Relaxed surfaces of V2Ni3O8 (P4332)

Miller indices refer to the conventional cell with roughly a = 8.2 Å. A slab's termination, or an adsorbate's site, needn't be the most stable one. Unless it was free, the lattice is the bulk crystal's, which may come from another functional.

A (100) slab (24 Ni, 64 O and 16 V atoms, net moment 8 μB), relaxed in r2SCAN:
104
Lattice="8.1926 0 0 -0.0013 8.1936 0 0 0 30.8566" pbc="T T F"
O 6.99 1.125 8.136
O 3.328 1.291 8.113
O 5.364 2.808 8.199
O 2.882 5.068 8.212
O 5.326 7.487 8.23
O 0.846 2.77 8.322
O 7.183 4.771 8.291
O 1.042 7.195 8.267
Ni 7.267 7.336 8.28
Ni 1.382 0.919 8.417
Ni 3.435 3.245 8.364
V 5.039 1.002 8.604
V 7.246 3.091 8.591
V 2.008 6.06 9.217
O 3.078 6.933 10.246
Ni 5.058 7.069 10.231
O 5.034 0.912 10.294
O 7.264 3.082 10.294
O 3.127 3.235 10.292
O 1.005 5.069 10.318
O 7.155 7.137 10.259
O 0.971 0.996 10.356
Ni 1.119 2.996 10.376
Ni 7.153 5.086 10.354
O 5.178 5.087 10.469
V 8.174 8.166 11.304
V 4.103 4.127 11.386
O 1.032 7.164 12.216
O 7.169 0.888 12.339
Ni 5.121 1.072 12.273
Ni 3.021 7.221 12.335
O 5.087 7.192 12.31
O 1.25 3.089 12.367
O 4.994 3.055 12.373
Ni 0.996 5.125 12.416
O 3.062 5.164 12.406
O 7.205 5.292 12.377
O 3.094 1.01 12.513
V 2.13 2.087 13.434
V 6.127 6.19 13.356
Ni 7.259 1.029 14.33
O 5.198 1.07 14.347
O 5.151 5.118 14.268
O 1.05 1.181 14.406
Ni 5.22 3.133 14.414
O 1.061 4.971 14.409
O 3.257 7.169 14.398
O 7.041 7.186 14.408
O 3.157 3.117 14.47
Ni 3.103 5.184 14.474
O 7.206 3.076 14.561
V 4.172 0.036 15.385
V 0.075 4.061 15.476
O 3.109 1.019 16.299
Ni 1.124 0.964 16.448
O 7.256 0.981 16.394
Ni 7.202 7.105 16.39
O 5.146 2.917 16.455
O 1.103 3.027 16.513
Ni 3.163 3.065 16.534
O 2.941 5.107 16.457
O 7.352 5.12 16.462
O 5.154 7.319 16.454
O 1.051 7.174 16.597
V 6.227 2.011 17.427
V 2.028 6.102 17.509
O 7.19 3.088 18.35
Ni 5.09 7.167 18.445
O 0.897 1.04 18.492
O 5.344 1.009 18.493
O 3.066 3.21 18.525
Ni 7.114 5.071 18.532
O 3.106 6.998 18.49
O 7.155 7.124 18.459
Ni 1.02 3.024 18.591
O 0.986 5.099 18.552
O 5.124 5.123 18.648
V 0.004 8.162 19.479
V 4.073 4.125 19.561
O 1.075 7.2 20.399
Ni 5.211 1.102 20.48
O 5.058 3.1 20.51
Ni 3.048 7.206 20.513
O 5.098 7.223 20.541
O 7.222 0.865 20.569
O 3.164 1.016 20.569
O 0.931 3.184 20.57
Ni 0.955 5.221 20.632
O 3.053 5.153 20.609
O 7.168 5.354 20.619
V 6.099 6.232 21.645
V 3.147 1.016 22.271
V 0.929 3.089 22.259
Ni 7.498 0.862 22.503
O 4.957 1.321 22.529
Ni 5.451 3.18 22.454
O 1.23 4.796 22.634
Ni 3.163 4.953 22.585
O 5.131 5.101 22.595
O 6.981 7.221 22.647
O 3.084 7.532 22.579
O 1.257 1.291 22.656
O 7.411 2.817 22.747
O 2.91 2.967 22.727

A (210) slab (36 Ni, 96 O and 24 V atoms, net moment 12 μB), relaxed in r2SCAN with the first 74 atoms held:
156
Lattice="8.1936 0 0 0.004 18.3218 0 0 0 28.0226" pbc="T T F"
O 1.174 4.119 11.728
O 4.975 4.125 11.73
O 2.927 8.695 11.722
O 7.32 8.699 11.716
O 1.019 13.417 11.653
O 5.073 13.357 11.743
Ni 1.099 17.833 11.658
O 7.226 17.888 11.651
O 3.085 18.002 11.658
Ni 3.006 13.318 11.785
V 8.153 14.679 12.12
V 4.055 5.478 12.239
O 0.976 6.802 12.614
Ni 7.1 6.84 12.575
O 3.225 11.461 12.644
O 7.024 11.462 12.637
O 0.881 16.031 12.629
O 5.273 16.042 12.632
O 7.178 2.156 12.701
O 3.125 2.271 12.708
Ni 5.192 2.326 12.701
O 5.115 6.74 12.706
V 6.194 17.428 13.036
V 2.007 8.187 13.075
O 5.131 0.396 13.419
O 7.17 14.142 13.416
O 1.076 0.391 13.528
Ni 7.172 9.653 13.458
Ni 3.143 0.397 13.584
Ni 0.956 4.976 13.584
O 3.024 5.016 13.623
O 1.026 9.484 13.612
O 3.079 14.073 13.629
Ni 5.127 14.297 13.584
O 7.164 5.112 13.686
O 5.125 9.697 13.683
V 0.044 1.774 13.991
V 4.144 11.057 14.031
O 1.027 3.133 14.339
O 3.067 7.719 14.337
O 5.122 3.348 14.41
O 7.12 7.814 14.4
Ni 5.054 7.854 14.438
Ni 7.245 12.434 14.439
Ni 1.026 16.856 14.437
O 7.178 17.081 14.395
O 5.175 12.441 14.493
Ni 3.074 3.177 14.565
O 1.036 12.435 14.604
O 3.074 17.009 14.607
V 6.104 4.644 14.947
V 2.096 13.725 14.987
O 1.018 6.089 15.316
Ni 1.098 10.505 15.321
O 7.225 10.56 15.315
O 3.084 10.674 15.321
O 2.925 1.367 15.385
O 7.319 1.371 15.38
Ni 3.005 5.99 15.448
O 5.072 6.029 15.407
O 1.176 15.113 15.392
O 4.977 15.119 15.394
V 8.152 7.351 15.783
V 4.058 16.472 15.902
Ni 7.103 17.834 16.238
O 3.223 4.133 16.307
O 7.023 4.134 16.3
O 0.879 8.703 16.292
O 5.272 8.714 16.296
O 0.979 17.795 16.277
O 7.18 13.15 16.364
O 3.127 13.265 16.372
Ni 5.195 13.32 16.365
O 5.117 17.734 16.369
O 3.104 13.01 7.318
O 7.127 6.585 8.046
O 4.819 11.126 8.116
O 2.649 15.907 8.055
V 4.044 12.602 8.521
O 5.185 13.949 8.942
O 0.762 14.06 8.941
O 5.341 4.851 8.967
O 3.334 0.378 9.062
O 7.277 9.349 9.067
Ni 5.402 9.632 9.064
Ni 7.053 13.948 9.067
V 6.18 6.327 9.286
V 1.858 15.444 9.336
O 4.988 7.751 9.458
Ni 4.838 3.393 9.925
O 1.244 7.706 9.888
O 0.849 16.843 9.897
O 5.255 16.993 9.908
O 2.97 3.023 10.017
Ni 0.969 12.348 9.967
O 2.953 12.261 9.989
O 7.175 12.284 10.048
Ni 7.162 16.851 9.991
Ni 3.214 7.685 10.058
V 4.196 0.04 10.333
V 0.128 9.02 10.309
O 1.129 10.439 10.516
O 3.024 14.99 10.592
Ni 4.962 15.128 10.633
O 5.283 1.552 10.684
O 7.248 6.093 10.71
O 7.057 15.061 10.747
Ni 1.011 5.948 10.798
O 5.084 10.605 10.782
O 0.9 1.424 10.88
Ni 7.208 1.422 10.939
O 3.057 5.971 10.93
Ni 3.065 10.527 10.95
V 2.032 2.688 11.33
V 6.061 11.927 11.306
V 1.961 0.903 16.716
V 6.133 10.143 16.695
Ni 7.161 2.304 17.074
O 7.151 6.856 17.091
Ni 3.111 11.416 17.082
O 5 11.407 17.143
O 0.987 2.227 17.239
Ni 5.107 6.885 17.221
O 3.15 6.741 17.313
O 1.192 11.274 17.34
O 2.961 16.091 17.275
Ni 0.867 16.023 17.387
O 7.123 16.162 17.43
O 5.227 2.393 17.51
V 4.224 3.813 17.715
V 0.102 12.791 17.689
O 3.077 0.547 17.974
O 7.048 0.568 18.033
Ni 7.313 5.143 17.965
O 7.067 9.804 18.009
Ni 3.066 14.302 18.034
Ni 5.064 0.483 18.056
O 5.338 5.129 18.132
Ni 0.74 9.444 18.095
O 1.158 14.157 18.114
O 4.947 14.31 18.126
O 0.89 5.079 18.566
V 2.079 6.508 18.737
V 5.957 15.709 18.686
Ni 1.304 3.2 18.958
O 3.179 3.484 18.957
O 7.435 12.451 18.96
Ni 2.958 17.204 18.955
O 1.231 7.977 19.05
O 4.861 17.093 19.081
O 1.09 17.202 19.079
V 8.14 0.228 19.501
O 0.722 1.703 19.905
O 3.022 6.253 19.981
O 6.748 15.245 19.967
O 7.204 18.142 20.705

A (110) slab (24 Ni, 64 O and 16 V atoms, net moment 8 μB), relaxed in r2SCAN:
104
Lattice="8.1936 0 0 0.0026 11.5881 0 0 0 26.0441" pbc="T T F"
O 7.297 11.105 7.241
Ni 0.91 2.871 7.268
O 2.668 3.072 7.48
O 7.6 4.064 7.497
O 7.433 7.185 7.523
O 3.673 0.05 7.607
Ni 5.48 11.504 7.638
O 5.81 1.85 7.829
O 5.261 9.58 8.043
O 0.953 1.244 8.276
V 7.978 5.711 8.287
O 1.421 5.645 8.36
V 6.262 8.271 8.512
V 0.139 11.327 8.529
Ni 2.928 1.473 8.626
V 6.307 3.231 8.552
O 1.279 9.991 8.614
O 5.008 4.345 8.711
Ni 3.011 4.369 8.814
Ni 3.298 10.172 8.754
O 5.113 7.166 8.883
O 7.262 5.584 9.83
O 7.263 8.678 9.87
Ni 1.128 8.644 10.048
O 7.377 11.48 9.99
O 2.918 0.016 10.117
O 3.242 2.843 10.106
O 7.068 2.876 10.057
Ni 5.153 5.767 10.146
O 3.129 8.743 10.145
O 3.164 5.619 10.314
Ni 7.203 1.374 11.344
O 1.204 7.217 11.447
Ni 7.136 10.007 11.388
V 4.18 2.883 11.53
Ni 7.281 4.339 11.469
O 1.001 10.009 11.508
V 2.017 11.494 11.538
O 1.028 1.305 11.634
O 5.163 1.474 11.552
O 5.23 4.338 11.566
O 1.061 4.396 11.624
V 2.105 5.76 11.629
O 5.01 7.175 11.588
V 4.096 8.621 11.566
O 5.154 9.971 11.558
O 7.167 11.528 12.823
Ni 1.125 2.796 12.931
O 7.24 2.842 12.897
O 3.124 2.93 12.878
O 3.096 11.433 12.87
Ni 5.092 11.565 12.856
O 7.202 5.638 13.044
Ni 0.979 8.591 12.982
O 3.059 8.636 13.016
O 7.174 8.725 13.036
O 3.131 5.734 13.09
Ni 5.207 5.771 13.059
O 5.285 1.383 14.326
V 6.203 2.827 14.347
O 1.074 7.099 14.278
O 5.068 10.13 14.346
O 1.044 10.19 14.29
V 8.193 11.553 14.285
O 1.104 4.218 14.403
O 5.145 4.178 14.356
V 0.087 5.701 14.375
O 5.135 7.268 14.362
V 6.119 8.677 14.385
Ni 3.018 10.133 14.445
O 0.9 1.42 14.467
Ni 3.161 4.212 14.527
Ni 3.093 7.168 14.569
O 7.134 11.413 15.6
O 7.171 2.951 15.766
O 7.379 5.812 15.799
O 7.056 8.635 15.81
Ni 5.146 11.562 15.766
Ni 0.978 2.85 15.862
O 2.922 5.684 15.924
O 3.23 8.671 15.856
O 3.037 2.885 16.046
O 3.037 11.378 16.084
O 5.187 1.37 17.033
Ni 7.288 10.163 17.102
Ni 7.004 4.376 17.162
O 5.291 10.138 17.201
O 0.828 4.193 17.296
Ni 7.367 7.265 17.289
V 4.036 2.475 17.403
V 1.966 5.532 17.384
V 3.993 9.022 17.361
O 1.15 7.038 17.637
O 0.685 11.438 17.555
V 2.321 11.503 17.628
O 5.039 3.784 17.871
O 4.488 7.639 18.08
Ni 4.822 5.706 18.275
O 6.625 5.842 18.31
O 2.867 1.387 18.393
O 7.628 8.865 18.436
O 2.7 9.855 18.416
Ni 1.193 8.666 18.645
O 3.004 5.311 18.671
